Relaxed surfaces of Ca2Si (P4/nmm)

Miller indices refer to the conventional cell with roughly a = 4.7 Å, c = 7.5 Å. A slab's termination, or an adsorbate's site, needn't be the most stable one. Unless it was free, the lattice is the bulk crystal's, which may come from another functional.

A (101) slab (16 Ca and 8 Si atoms), relaxed in r2SCAN with the first 10 atoms held:
24
Lattice="4.7731 0 0 0 8.9754 0 0 0 30.6739" pbc="T T F"
Si 1.193 7.348 12.522
Si 3.58 2.988 12.603
Ca 1.193 4.533 13.573
Ca 1.193 0.866 14.088
Ca 3.58 6.932 15.079
Ca 3.58 3.264 15.594
Si 3.58 0.45 16.645
Si 1.193 4.809 16.565
Ca 1.193 1.995 17.616
Ca 1.193 7.303 18.13
Ca 1.193 5.143 7.893
Ca 3.58 0.497 8.418
Si 3.58 3.604 8.716
Si 1.193 8.203 10.053
Ca 1.193 2.619 10.441
Ca 3.58 5.781 10.864
Ca 3.58 0.086 11.755
Ca 3.58 4.44 18.854
Ca 3.58 0.658 19.686
Si 1.193 2.308 20.631
Si 3.58 6.837 20.706
Ca 1.193 5.159 21.438
Ca 1.193 8.56 22.029
Ca 3.58 2.581 22.62

A (101) slab (16 Ca and 8 Si atoms), relaxed in r2SCAN:
24
Lattice="4.7731 0 0 0 8.9754 0 0 0 30.1977" pbc="T T F"
Ca 3.58 5.626 7.793
Ca 3.58 0.216 8.085
Si 1.193 7.313 8.813
Si 3.58 2.89 9.199
Ca 1.193 4.408 9.877
Ca 1.193 0.802 10.707
Ca 3.58 6.761 11.571
Ca 3.58 3.23 12.066
Si 1.193 4.819 12.98
Si 3.58 0.381 13.12
Ca 1.193 2.011 14.104
Ca 1.193 7.282 14.594
Ca 3.58 4.414 15.604
Ca 3.58 0.71 16.094
Si 1.193 2.34 17.078
Si 3.58 6.877 17.218
Ca 1.193 8.467 18.132
Ca 1.193 4.936 18.627
Ca 3.58 1.919 19.491
Ca 3.58 7.288 20.321
Si 1.193 8.807 20.998
Si 3.58 4.383 21.385
Ca 1.193 2.505 22.113
Ca 1.193 6.071 22.405

A (100) slab (12 Ca and 6 Si atoms), relaxed in r2SCAN:
18
Lattice="4.7731 0 0 0 7.601 0 0 0 26.9528" pbc="T T F"
Ca 3.58 6.764 7.128
Si 1.193 5.379 7.86
Ca 1.193 2.57 7.979
Si 3.58 1.557 9.639
Ca 3.58 4.59 9.932
Ca 1.193 7.358 9.859
Ca 3.58 7.562 12.222
Ca 1.193 2.77 12.399
Si 1.193 5.723 12.452
Si 3.58 1.878 14.501
Ca 3.58 4.831 14.554
Ca 1.193 0.039 14.73
Ca 1.193 3.011 17.021
Ca 3.58 0.243 17.094
Si 1.193 6.044 17.314
Ca 3.58 5.031 18.973
Si 3.58 2.222 19.093
Ca 1.193 0.837 19.825

A (210) slab (40 Ca and 20 Si atoms), relaxed in r2SCAN with the first 18 atoms held:
60
Lattice="13.103 0 0 4.2843 12.3828 0 0 0 25.693" pbc="T T F"
Ca 8.417 0.14 11.779
Ca 1.304 0.929 11.779
Si 6.709 2.538 11.779
Ca 4.008 6.331 11.779
Ca 9.998 7.12 11.779
Si 15.403 8.73 11.779
Si 11.61 1.177 12.846
Ca 3.912 2.786 12.846
Ca 9.902 3.575 12.846
Si 7.201 7.368 12.846
Ca 12.606 8.978 12.846
Ca 5.493 9.766 12.846
Si 3.232 0.062 13.914
Ca 13.633 3.855 13.914
Ca 6.52 4.644 13.914
Si 11.925 6.253 13.914
Ca 9.224 10.046 13.914
Ca 15.214 10.835 13.914
Ca 16.685 12.109 7.399
Ca 2.29 1.373 8.264
Ca 2.494 5.589 8.361
Ca 11.427 7.383 8.796
Si 10.109 0.474 8.869
Ca 8.586 2.806 8.908
Si 5.36 6.181 8.861
Ca 12.883 10.486 8.9
Ca 4.054 8.696 9.088
Ca 4.892 3.416 9.512
Si 14.325 7.987 9.622
Si 5.697 11.248 9.62
Ca 12.075 2.615 9.829
Ca 7.551 8.882 9.878
Si 10.365 4.964 9.95
Si 2.05 3.471 10.546
Ca 7.431 5.407 10.625
Si 10.528 9.821 10.698
Ca 15.992 11.442 10.739
Ca 8.926 12.239 10.886
Ca 13.287 5.771 11.213
Ca 6.191 0.894 14.374
Si 3.716 4.872 14.917
Ca 15.165 7.278 14.852
Ca 9.083 6.671 15.001
Si 11.656 2.029 15.063
Si 12.398 11.051 15.122
Ca 0.614 0.149 15.318
Ca 5.611 7.214 15.721
Si 4.095 9.687 15.74
Si 3.819 0.724 16.28
Ca 9.148 1.339 16.291
Si 8.186 4.155 16.337
Ca 11.852 8.232 16.396
Ca 11.302 4.445 16.456
Ca 2.134 3.247 16.849
Ca 6.843 10.412 16.871
Ca 5.494 3.294 17.013
Si 9.04 8.645 17.082
Ca 14.815 10.381 17.326
Ca 10.347 11.288 17.436
Ca 8.464 6.188 18.409
